Relaxed crystal structures

Mg3Rh4As (P4/mmm), relaxed in r2SCAN:
{"group": "P4/mmm", "cell": {"a": 6.147, "c": 3.06}, "sites": [["As", "1a", 0, 0, 0], ["Mg", "1c", 0.5, 0.5, 0], ["Mg", "2f", 0, 0.5, 0], ["Rh", "4k", 0.2354, 0.2354, 0.5]]}

MgRh2As (Fm-3m), relaxed in r2SCAN:
{"group": "Fm-3m", "cell": {"a": 6.122}, "sites": [["As", "4a", 0, 0, 0], ["Mg", "4b", 0.5, 0.5, 0.5], ["Rh", "8c", 0.25, 0.25, 0.25]]}

Mg5Rh6As6 (Im-3m), relaxed in r2SCAN:
{"group": "Im-3m", "cell": {"a": 8.216}, "sites": [["Mg", "8c", 0.25, 0.25, 0.25], ["Mg", "2a", 0, 0, 0], ["Rh", "12d", 0.25, 0, 0.5], ["As", "12e", 0.326, 0, 0]]}

Mg3Rh5 (Im-3m), relaxed in r2SCAN:
{"group": "Im-3m", "cell": {"a": 6.139}, "sites": [["Rh", "2a", 0, 0, 0], ["Mg", "6b", 0, 0.5, 0.5], ["Rh", "8c", 0.25, 0.25, 0.25]]}

Mg5Rh8As3 (Pm-3m), relaxed in r2SCAN:
{"group": "Pm-3m", "cell": {"a": 6.104}, "sites": [["Mg", "1a", 0, 0, 0], ["Mg", "1b", 0.5, 0.5, 0.5], ["Mg", "3d", 0.5, 0, 0], ["As", "3c", 0, 0.5, 0.5], ["Rh", "8g", 0.2558, 0.2558, 0.2558]]}
